Relaxed structures: P-3m1 Sc2C(01-11) on I-42m Ag2ZnSnS4(103)

5 cells of Sc2C(01-11) on 2 of Ag2ZnSnS4(103), with [5-4-13] along [3-1-1]; the film is strained by +4.5% and +0.9% in the plane and −1.5% along its normal. The learned potential PET-MAD placed the film on the substrate, for up to three pairs of terminations. DFT then relaxed up to 6 Å on each side of the interface, with the rest of the substrate held and the rest of the film rigid, and the same atoms of each slab alone.

The interface (28 Ag, 25 C, 56 S, 50 Sc, 14 Sn and 14 Zn atoms), relaxed in r2SCAN+rVV10:
187
Lattice="2.7253 10.1865 0 -10.9014 0 0 0 0 48" pbc="T T F"
S -9.869 1.687 7.346
S -4.418 1.687 7.346
S -6.798 8.091 7.668
S -1.347 8.091 7.668
Ag -8.284 3.295 7.948
Ag -2.833 3.295 7.948
Zn -5.951 10.043 8.192
Zn -0.5 10.043 8.192
Ag -5.369 6.879 9.075
Ag 0.081 6.879 9.075
S -6.627 4.334 9.226
S -1.176 4.334 9.226
Sn -5.555 2.15 9.455
Sn -0.105 2.15 9.455
S -6.878 0.118 9.678
S -1.427 0.118 9.678
Ag -7.81 8.366 9.947
Ag -2.36 8.366 9.947
S -3.882 6.302 10.844
S 1.569 6.302 10.844
Zn -8.158 4.3 11.045
Zn -2.707 4.3 11.045
S -9.493 2.406 11.359
S -4.043 2.406 11.359
Ag -8.163 0.291 11.847
Ag -2.712 0.291 11.847
S -6.848 8.453 12.392
S -1.397 8.453 12.392
Sn -5.451 6.497 12.681
Sn 0 6.497 12.681
S -6.848 4.542 12.971
S -1.397 4.542 12.971
Ag -5.451 2.498 13.494
Ag 0 2.498 13.494
S -6.779 0.399 13.977
S -1.328 0.399 13.977
Zn -8.176 8.685 14.307
Zn -2.725 8.685 14.307
S -4.054 6.784 14.637
S 1.397 6.784 14.637
Ag -8.176 4.685 15.12
Ag -2.725 4.685 15.12
S -9.573 2.641 15.643
S -4.122 2.641 15.643
Sn -8.176 0.686 15.933
Sn -2.725 0.686 15.933
S -6.848 8.917 16.222
S -1.397 8.917 16.222
Ag -5.451 6.873 16.745
Ag 0 6.873 16.745
S -6.779 4.774 17.228
S -1.328 4.774 17.228
Zn -5.451 2.873 17.558
Zn 0 2.873 17.558
S -6.779 0.973 17.889
S -1.328 0.973 17.889
Ag -8.176 9.06 18.371
Ag -2.725 9.06 18.371
S -4.122 7.016 18.894
S 1.328 7.016 18.894
Sn -8.176 5.061 19.184
Sn -2.725 5.061 19.184
S -9.573 3.105 19.473
S -4.122 3.105 19.473
Ag -8.176 1.061 19.997
Ag -2.725 1.061 19.997
S -6.779 9.149 20.479
S -1.328 9.149 20.479
Zn -5.451 7.248 20.809
Zn 0 7.248 20.809
S -6.779 5.348 21.14
S -1.328 5.348 21.14
Ag -5.451 3.249 21.622
Ag 0 3.249 21.622
S -6.848 1.205 22.145
S -1.397 1.205 22.145
Sn -8.176 9.436 22.435
Sn -2.725 9.436 22.435
S -4.122 7.48 22.724
S 1.328 7.48 22.724
Ag -8.176 5.436 23.248
Ag -2.725 5.436 23.248
S -9.504 3.337 23.73
S -4.054 3.337 23.73
Zn -8.183 1.492 24.07
Zn -2.623 1.512 24.118
S -6.773 9.732 24.345
Ag -6.132 7.278 24.435
S -1.209 9.746 24.355
S -1.083 5.658 25.089
Ag 0.354 7.818 25.093
Sn -5.417 3.631 25.757
S -7.059 5.41 25.778
Sn 0.247 3.703 25.854
S -1.321 1.782 26.054
S -4.203 7.772 26.079
Ag -2.951 9.892 26.116
S -6.977 1.791 26.222
Ag 2.475 9.688 26.266
Zn -2.772 6.026 26.529
Zn -8.973 5.186 27.237
S 1.605 7.484 27.303
S -3.743 4.113 27.481
Sn -0.396 9.22 27.998
S -6.579 9.685 28.128
S -2.002 7.351 28.383
Sn -5.089 7.682 28.356
Ag -7.991 1.978 28.509
Ag -1.75 2.311 28.587
S 1.067 4.618 29.438
S -4.693 0.623 29.569
Sc 2.129 8.7 29.595
Sc -3.455 4.056 30.11
Sc -0.636 6.303 30.113
C -0.003 8.479 30.516
Sc -6.103 10.127 30.522
C -8.255 2.112 30.734
Sc 0.36 2.453 30.729
Sc -2.416 8.55 30.743
C -0.104 0.293 30.798
Sc -2.369 0.558 30.844
Sc -6.069 2.085 30.815
C -5.522 4.207 30.847
Sc -7.717 4.527 30.862
C -2.71 5.972 30.872
Sc -4.991 6.414 30.945
S -7.427 7.138 30.884
Sc 0.017 8.35 32.737
Sc -0.06 0.209 32.934
Sc -8.274 2.189 32.918
Sc -5.405 4.214 33.005
Sc -2.659 6.271 32.975
C -2.323 0.408 33.115
C 0.36 2.505 33.095
C -7.787 4.452 33.128
C -2.238 8.553 33.073
C -4.972 6.495 33.193
Sc -4.563 0.594 33.396
Sc -1.887 2.673 33.384
Sc 0.861 4.701 33.413
Sc -7.273 6.72 33.381
Sc -4.533 8.745 33.36
Sc -2.186 0.304 35.365
Sc 0.539 2.341 35.365
Sc -7.637 4.378 35.365
Sc -4.912 6.416 35.365
Sc -2.186 8.453 35.365
C -4.491 0.499 35.626
C -1.766 2.536 35.626
C 0.96 4.573 35.626
C -7.216 6.611 35.626
C -4.491 8.648 35.626
Sc -6.788 0.695 35.893
Sc -4.062 2.733 35.893
Sc -1.337 4.77 35.893
Sc 1.388 6.807 35.893
Sc -6.788 8.844 35.893
Sc -4.417 0.414 37.908
Sc -1.692 2.451 37.908
Sc 1.033 4.488 37.908
Sc -7.143 6.526 37.908
Sc -4.417 8.563 37.908
C -6.708 0.629 38.118
C -3.982 2.666 38.118
C -1.257 4.704 38.118
C 1.468 6.741 38.118
C -6.708 8.778 38.118
Sc -9.001 0.864 38.264
Sc -6.276 2.901 38.264
Sc -3.551 4.938 38.264
Sc -0.825 6.976 38.264
Sc 1.9 9.013 38.264
Sc -6.704 0.638 40.352
Sc -3.978 2.675 40.352
Sc -1.253 4.712 40.352
Sc 1.472 6.75 40.352
Sc -6.704 8.787 40.352
C -9 0.857 40.488
C -6.274 2.894 40.488
C -3.549 4.931 40.488
C -0.824 6.968 40.488
C 1.902 9.006 40.488
Sc -0.306 0.963 40.681
Sc -8.482 3.001 40.681
Sc -5.757 5.038 40.681
Sc -3.031 7.075 40.681
Sc -0.306 9.112 40.681

The strained slab of P-3m1 Sc2C(01-11) alone (25 C and 50 Sc atoms), relaxed in r2SCAN+rVV10:
75
Lattice="2.7253 10.1865 0 -10.9014 0 0 0 0 24" pbc="T T F"
Sc -8.703 0.041 6.978
Sc -5.977 2.078 6.978
Sc -3.252 4.116 6.977
Sc -0.527 6.152 6.978
Sc -8.703 8.191 6.977
C -0.011 0.158 7.158
C -8.187 2.196 7.159
C -5.462 4.233 7.159
C -2.737 6.27 7.159
C -0.011 8.308 7.159
Sc -2.312 0.402 7.281
Sc 0.414 2.439 7.281
Sc -7.763 4.476 7.281
Sc -5.037 6.514 7.281
Sc -2.311 8.551 7.281
Sc 0.004 0.161 9.369
Sc -8.172 2.198 9.369
Sc -5.447 4.236 9.369
Sc -2.722 6.273 9.369
Sc 0.004 8.31 9.369
C -2.278 0.382 9.512
C 0.447 2.419 9.512
C -7.729 4.456 9.512
C -5.004 6.494 9.512
C -2.278 8.531 9.512
Sc -4.575 0.618 9.728
Sc -1.85 2.655 9.728
Sc 0.875 4.692 9.728
Sc -7.301 6.73 9.728
Sc -4.575 8.767 9.728
Sc -2.208 0.329 11.742
Sc 0.517 2.366 11.742
Sc -7.659 4.403 11.742
Sc -4.934 6.441 11.742
Sc -2.208 8.478 11.742
C -4.513 0.524 12.004
C -1.788 2.561 12.004
C 0.938 4.598 12.004
C -7.238 6.636 12.004
C -4.513 8.673 12.004
Sc -6.81 0.72 12.271
Sc -4.084 2.757 12.271
Sc -1.359 4.795 12.271
Sc 1.367 6.832 12.271
Sc -6.81 8.869 12.271
Sc -4.439 0.439 14.286
Sc -1.714 2.476 14.286
Sc 1.011 4.513 14.286
Sc -7.165 6.551 14.286
Sc -4.439 8.588 14.286
C -6.73 0.654 14.495
C -4.004 2.691 14.495
C -1.279 4.729 14.495
C 1.446 6.766 14.495
C -6.73 8.803 14.495
Sc -9.023 0.889 14.642
Sc -6.298 2.926 14.642
Sc -3.573 4.963 14.642
Sc -0.847 7.001 14.642
Sc 1.878 9.038 14.642
Sc -6.726 0.663 16.73
Sc -4 2.7 16.73
Sc -1.275 4.737 16.73
Sc 1.45 6.775 16.73
Sc -6.726 8.812 16.73
C -9.022 0.882 16.866
C -6.296 2.919 16.866
C -3.571 4.956 16.866
C -0.846 6.993 16.866
C 1.88 9.031 16.866
Sc -0.328 0.988 17.058
Sc -8.504 3.026 17.058
Sc -5.779 5.063 17.058
Sc -3.053 7.1 17.058
Sc -0.328 9.137 17.058

The interface (28 Ag, 25 C, 56 S, 50 Sc, 14 Sn and 14 Zn atoms), relaxed in r2SCAN+rVV10:
187
Lattice="2.7253 10.1865 0 -10.9014 0 0 0 0 48" pbc="T T F"
S -6.917 4.014 7.281
S -1.466 4.014 7.281
S -6.652 0.047 7.522
S -1.202 0.047 7.522
Sn -5.859 2.152 8.16
Sn -0.408 2.152 8.16
S -4.222 6.18 8.739
S 1.229 6.18 8.739
Ag -8.505 8.393 8.846
Ag -3.054 8.393 8.846
Zn -8.245 4.419 9.13
Zn -2.794 4.419 9.13
S -9.389 2.341 9.575
S -3.939 2.341 9.575
Ag -7.903 0.235 9.736
Ag -2.452 0.235 9.736
S -6.744 8.511 10.57
S -1.293 8.511 10.57
Sn -5.44 6.468 10.773
Sn 0.01 6.468 10.773
S -6.89 4.549 11.079
S -1.439 4.549 11.079
Ag -5.479 2.519 11.6
Ag -0.029 2.519 11.6
S -6.777 0.396 12.077
S -1.326 0.396 12.077
Zn -8.17 8.683 12.42
Zn -2.719 8.683 12.42
S -4.054 6.784 12.749
S 1.397 6.784 12.749
Ag -8.176 4.685 13.232
Ag -2.725 4.685 13.232
S -9.573 2.641 13.755
S -4.122 2.641 13.755
Sn -8.176 0.686 14.044
Sn -2.725 0.686 14.044
S -6.848 8.917 14.334
S -1.397 8.917 14.334
Ag -5.451 6.873 14.857
Ag 0 6.873 14.857
S -6.779 4.774 15.34
S -1.328 4.774 15.34
Zn -5.451 2.873 15.67
Zn 0 2.873 15.67
S -6.779 0.973 16
S -1.328 0.973 16
Ag -8.176 9.06 16.483
Ag -2.725 9.06 16.483
S -4.122 7.016 17.006
S 1.328 7.016 17.006
Sn -8.176 5.061 17.296
Sn -2.725 5.061 17.296
S -9.573 3.105 17.585
S -4.122 3.105 17.585
Ag -8.176 1.061 18.108
Ag -2.725 1.061 18.108
S -6.779 9.149 18.591
S -1.328 9.149 18.591
Zn -5.451 7.248 18.921
Zn 0 7.248 18.921
S -6.779 5.348 19.252
S -1.328 5.348 19.252
Ag -5.451 3.249 19.734
Ag 0 3.249 19.734
S -6.848 1.205 20.257
S -1.397 1.205 20.257
Sn -8.176 9.436 20.547
Sn -2.725 9.436 20.547
S -4.122 7.48 20.836
S 1.328 7.48 20.836
Ag -8.176 5.436 21.36
Ag -2.725 5.436 21.36
S -9.504 3.337 21.842
S -4.054 3.337 21.842
Zn -8.176 1.437 22.172
Zn -2.725 1.437 22.172
S -6.779 9.723 22.503
S -1.328 9.723 22.503
Ag -5.451 7.624 22.985
Ag 0 7.624 22.985
S -6.848 5.58 23.509
S -1.397 5.58 23.509
Sn -5.451 3.624 23.798
Sn 0 3.624 23.798
S -1.489 1.742 24.116
S -6.861 1.697 24.153
Ag 2.513 9.827 24.505
S -3.649 7.811 24.69
Ag -2.412 10.105 24.821
S 1.314 7.745 25.089
Zn -8.319 5.799 25.34
Zn -2.756 5.75 25.35
S -9.595 3.947 25.873
S -4.221 4.02 25.875
Sn -5.449 8.089 26.244
Ag -2.648 2.151 26.384
S -6.644 10.149 26.353
Ag -7.905 2.088 26.486
S -6.72 6.192 27.137
S -1.268 10.184 27.085
S -1.366 5.995 27.158
Sn 0.179 7.945 27.299
S -0.89 1.581 28.108
S -4.029 8.353 28.198
Ag -5.202 4.087 28.37
Ag 0.103 4.33 28.415
Zn -9.954 0.099 28.627
Zn -5.784 0.301 28.61
Ag -8.546 7.089 28.631
Ag -3.209 5.857 28.819
S -7.169 2.429 28.929
Sc -3.034 0.708 29.522
Sc -5.82 6.646 29.862
Sc -0.351 2.097 30.428
Sc -8.405 4.228 30.35
Sc -3.13 8.267 30.547
C -5.302 0.311 30.595
C 0.254 4.288 30.655
C -7.982 6.442 30.672
C -2.643 2.425 30.763
Sc -7.697 0.471 30.882
Sc -4.898 2.599 30.877
Sc -2.067 4.544 30.897
Sc 0.621 6.638 30.915
C -5.292 8.416 30.985
Sc -7.567 8.727 31.045
S 0.795 9.307 31.027
Sc -5.206 0.235 32.831
Sc -2.513 2.221 32.923
Sc 0.297 4.227 32.873
Sc -7.857 6.291 32.874
C -4.786 2.464 33.139
Sc -5.18 8.367 33.088
C -7.466 0.459 33.184
C -2.042 4.477 33.173
C 0.712 6.485 33.155
C -7.481 8.562 33.252
Sc -1.58 6.693 33.434
Sc -9.752 0.658 33.486
Sc -7.055 2.675 33.45
Sc -4.312 4.703 33.451
Sc 1.149 8.746 33.466
Sc -7.363 0.295 35.433
Sc -4.637 2.333 35.433
Sc -1.912 4.37 35.433
Sc 0.813 6.407 35.433
Sc -7.363 8.444 35.433
C -9.667 0.49 35.695
C -6.942 2.527 35.695
C -4.217 4.565 35.695
C -1.491 6.602 35.695
C 1.234 8.639 35.695
Sc -1.063 0.687 35.962
Sc -9.239 2.724 35.962
Sc -6.513 4.761 35.962
Sc -3.788 6.799 35.962
Sc -1.063 8.836 35.962
Sc -9.594 0.405 37.977
Sc -6.868 2.442 37.977
Sc -4.143 4.48 37.977
Sc -1.418 6.517 37.977
Sc 1.308 8.554 37.977
C -0.983 0.621 38.186
C -9.159 2.658 38.186
C -6.433 4.695 38.186
C -3.708 6.732 38.186
C -0.983 8.77 38.186
Sc -3.276 0.855 38.333
Sc -0.551 2.893 38.333
Sc -8.727 4.93 38.333
Sc -6.002 6.967 38.333
Sc -3.276 9.004 38.333
Sc -0.979 0.629 40.42
Sc -9.155 2.667 40.42
Sc -6.429 4.704 40.42
Sc -3.704 6.741 40.42
Sc -0.979 8.778 40.42
C -3.275 0.848 40.557
C -0.549 2.885 40.557
C -8.725 4.923 40.557
C -6 6.96 40.557
C -3.275 8.997 40.557
Sc -5.482 0.955 40.749
Sc -2.757 2.992 40.749
Sc -0.032 5.029 40.749
Sc -8.208 7.067 40.749
Sc -5.482 9.104 40.749
